Relaxed structures from a DFT study of cyclo[C(O)CH2CHCHCHCHCHCH] adsorbed on Cu(111)

They can include metastable forms and reference structures, such as a clean host or a free molecule. Learned potentials proposed many of the starting structures, and made any amorphous part.

A slab (C8Cu64H8O), relaxed in rev-vdW-DF2 with the first 32 atoms held:
81
Lattice="10.2041 0 0 -5.102 8.837 0 0 0 22.5" pbc="T T F"
Cu 1.276 0.736 6
Cu 3.826 0.736 6
Cu 6.378 0.736 6
Cu 8.929 0.736 6
Cu 0 2.946 6
Cu 2.551 2.946 6
Cu 5.102 2.946 6
Cu 7.653 2.946 6
Cu -1.276 5.155 6
Cu 1.275 5.155 6
Cu 3.826 5.155 6
Cu 6.378 5.155 6
Cu -2.551 7.364 6
Cu 0 7.364 6
Cu 2.551 7.364 6
Cu 5.102 7.364 6
Cu 0 0 8.083
Cu 2.551 0 8.083
Cu 5.102 0 8.083
Cu 7.653 0 8.083
Cu -1.276 2.209 8.083
Cu 1.275 2.209 8.083
Cu 3.826 2.209 8.083
Cu 6.378 2.209 8.083
Cu -2.551 4.418 8.083
Cu 0 4.418 8.083
Cu 2.551 4.418 8.083
Cu 5.102 4.418 8.083
Cu -3.827 6.628 8.083
Cu -1.276 6.628 8.083
Cu 1.276 6.628 8.083
Cu 3.826 6.628 8.083
Cu 5.066 1.485 10.13
Cu 7.62 1.498 10.126
Cu 1.244 3.684 10.127
Cu 3.803 3.69 10.129
Cu 2.532 5.907 10.125
Cu -1.303 8.097 10.148
Cu 1.225 8.113 10.148
Cu 3.809 8.111 10.139
Cu -0.022 1.476 10.159
Cu 2.505 1.463 10.157
Cu -1.31 3.715 10.161
Cu 6.345 3.727 10.166
Cu -2.59 5.911 10.209
Cu -0.036 5.902 10.155
Cu 5.092 5.912 10.184
Cu -3.876 8.115 10.201
Cu 2.497 7.376 12.143
Cu 3.81 0.761 12.166
Cu 6.348 0.768 12.187
Cu 8.858 0.778 12.172
Cu 2.517 2.945 12.194
Cu 5.056 2.936 12.176
Cu -0.029 2.96 12.197
Cu 7.617 2.954 12.205
Cu 1.289 5.123 12.152
Cu 3.762 5.123 12.157
Cu -2.616 7.43 12.191
Cu 0.039 7.37 12.229
Cu 1.207 0.791 12.308
Cu -1.279 5.126 12.254
Cu 4.983 7.38 12.272
Cu 6.352 5.139 12.354
O -0.768 6.407 13.911
H 3.897 0.065 14.152
H 4.11 5.582 14.329
C -2.135 8.309 14.262
C 5.036 6.181 14.36
C -1.885 6.929 14.379
C 6.226 5.409 14.462
C 4.777 7.575 14.465
H 3.707 7.776 14.594
C 1.814 0.235 14.686
H 6.03 4.363 14.727
C -4.63 8.74 14.776
H 2.053 1.257 14.998
H -0.154 0.733 15.121
C -2.762 5.991 15.165
H -2.107 5.163 15.473
H -3.105 6.52 16.074

A slab (C8Cu64H8O), relaxed in rev-vdW-DF2 with the first 32 atoms held:
81
Lattice="10.2041 0 0 -5.102 8.837 0 0 0 22.5" pbc="T T F"
Cu 1.276 0.736 6
Cu 3.826 0.736 6
Cu 6.378 0.736 6
Cu 8.929 0.736 6
Cu 0 2.946 6
Cu 2.551 2.946 6
Cu 5.102 2.946 6
Cu 7.653 2.946 6
Cu -1.276 5.155 6
Cu 1.275 5.155 6
Cu 3.826 5.155 6
Cu 6.378 5.155 6
Cu -2.551 7.364 6
Cu 0 7.364 6
Cu 2.551 7.364 6
Cu 5.102 7.364 6
Cu 0 0 8.083
Cu 2.551 0 8.083
Cu 5.102 0 8.083
Cu 7.653 0 8.083
Cu -1.276 2.209 8.083
Cu 1.275 2.209 8.083
Cu 3.826 2.209 8.083
Cu 6.378 2.209 8.083
Cu -2.551 4.418 8.083
Cu 0 4.418 8.083
Cu 2.551 4.418 8.083
Cu 5.102 4.418 8.083
Cu -3.827 6.628 8.083
Cu -1.276 6.628 8.083
Cu 1.276 6.628 8.083
Cu 3.826 6.628 8.083
Cu 5.068 1.476 10.135
Cu 7.627 1.48 10.11
Cu -1.304 3.715 10.144
Cu 1.239 3.702 10.137
Cu 3.795 3.697 10.124
Cu 6.356 3.708 10.14
Cu 2.515 5.904 10.134
Cu -3.852 8.134 10.147
Cu 3.798 8.108 10.137
Cu -0.011 1.482 10.162
Cu 2.529 1.474 10.194
Cu -2.581 5.918 10.174
Cu -0.054 5.927 10.197
Cu 5.096 5.901 10.161
Cu -1.295 8.125 10.221
Cu 1.221 8.097 10.159
Cu 6.382 0.757 12.146
Cu 5.06 2.989 12.139
Cu 8.887 0.75 12.193
Cu 7.621 2.907 12.151
Cu -0.046 2.972 12.199
Cu 2.498 3.018 12.18
Cu -1.313 5.133 12.25
Cu 6.306 5.106 12.242
Cu 1.233 5.174 12.209
Cu 3.766 5.174 12.194
Cu -2.634 7.442 12.185
Cu 2.527 7.37 12.183
Cu 5.034 7.379 12.169
Cu 1.214 0.809 12.306
Cu 3.827 0.839 12.274
Cu -0.033 7.357 12.371
O -2.705 5.346 13.948
H 5.589 7.022 14.136
C -3.623 7.512 14.229
H 5.861 0.65 14.344
C 4.867 0.172 14.374
C -2.579 6.574 14.391
C 3.812 1.119 14.462
C -0.201 7.591 14.48
C 1.419 0.061 14.647
H 4.192 2.14 14.586
C 2.395 1.04 14.746
H 0.791 7.213 14.753
H 0.421 0.383 14.962
H 2.002 2.005 15.084
C -1.333 6.861 15.187
H -0.962 5.879 15.515
H -1.62 7.442 16.082

A slab (C8Cu64H8O), relaxed in rev-vdW-DF2 with the first 32 atoms held:
81
Lattice="10.2041 0 0 -5.102 8.837 0 0 0 22.5" pbc="T T F"
Cu 1.276 0.736 6
Cu 3.826 0.736 6
Cu 6.378 0.736 6
Cu 8.929 0.736 6
Cu 0 2.946 6
Cu 2.551 2.946 6
Cu 5.102 2.946 6
Cu 7.653 2.946 6
Cu -1.276 5.155 6
Cu 1.275 5.155 6
Cu 3.826 5.155 6
Cu 6.378 5.155 6
Cu -2.551 7.364 6
Cu 0 7.364 6
Cu 2.551 7.364 6
Cu 5.102 7.364 6
Cu 0 0 8.083
Cu 2.551 0 8.083
Cu 5.102 0 8.083
Cu 7.653 0 8.083
Cu -1.276 2.209 8.083
Cu 1.275 2.209 8.083
Cu 3.826 2.209 8.083
Cu 6.378 2.209 8.083
Cu -2.551 4.418 8.083
Cu 0 4.418 8.083
Cu 2.551 4.418 8.083
Cu 5.102 4.418 8.083
Cu -3.827 6.628 8.083
Cu -1.276 6.628 8.083
Cu 1.276 6.628 8.083
Cu 3.826 6.628 8.083
Cu 2.518 1.508 10.149
Cu 5.072 1.486 10.133
Cu -1.297 3.691 10.135
Cu 6.346 3.692 10.113
Cu -2.591 5.922 10.137
Cu -0.023 5.907 10.126
Cu 2.531 5.918 10.131
Cu 5.069 5.926 10.146
Cu 1.257 8.117 10.134
Cu -0.039 1.499 10.216
Cu 7.65 1.472 10.161
Cu 1.243 3.687 10.193
Cu 3.778 3.693 10.162
Cu -3.858 8.131 10.173
Cu -1.327 8.111 10.158
Cu 3.82 8.141 10.2
Cu 6.329 5.124 12.149
Cu -1.309 5.211 12.141
Cu 6.326 0.747 12.177
Cu 1.286 0.82 12.188
Cu 3.821 0.767 12.164
Cu 5.069 2.966 12.19
Cu 7.58 2.977 12.15
Cu 1.259 5.236 12.18
Cu 3.791 5.187 12.191
Cu -2.554 7.338 12.243
Cu -0.015 7.39 12.193
Cu 2.517 7.393 12.208
Cu 2.539 3.028 12.316
Cu -0.072 3.063 12.267
Cu 5.068 7.34 12.253
Cu 8.887 0.738 12.368
O -3.743 7.566 13.943
H 3.257 0.413 14.16
C 2.264 0.897 14.249
H 8.058 2.835 14.343
C -1.15 2.36 14.375
C -3.885 8.795 14.386
C 9.025 0.946 14.484
C -0.098 3.312 14.463
H -0.486 4.33 14.582
C 2.309 2.284 14.656
C 1.317 3.251 14.749
H 8.037 0.558 14.754
H 3.303 2.621 14.967
H 1.698 4.223 15.08
C -0.035 0.224 15.18
H 4.71 8.073 15.503
H 0.245 0.803 16.08
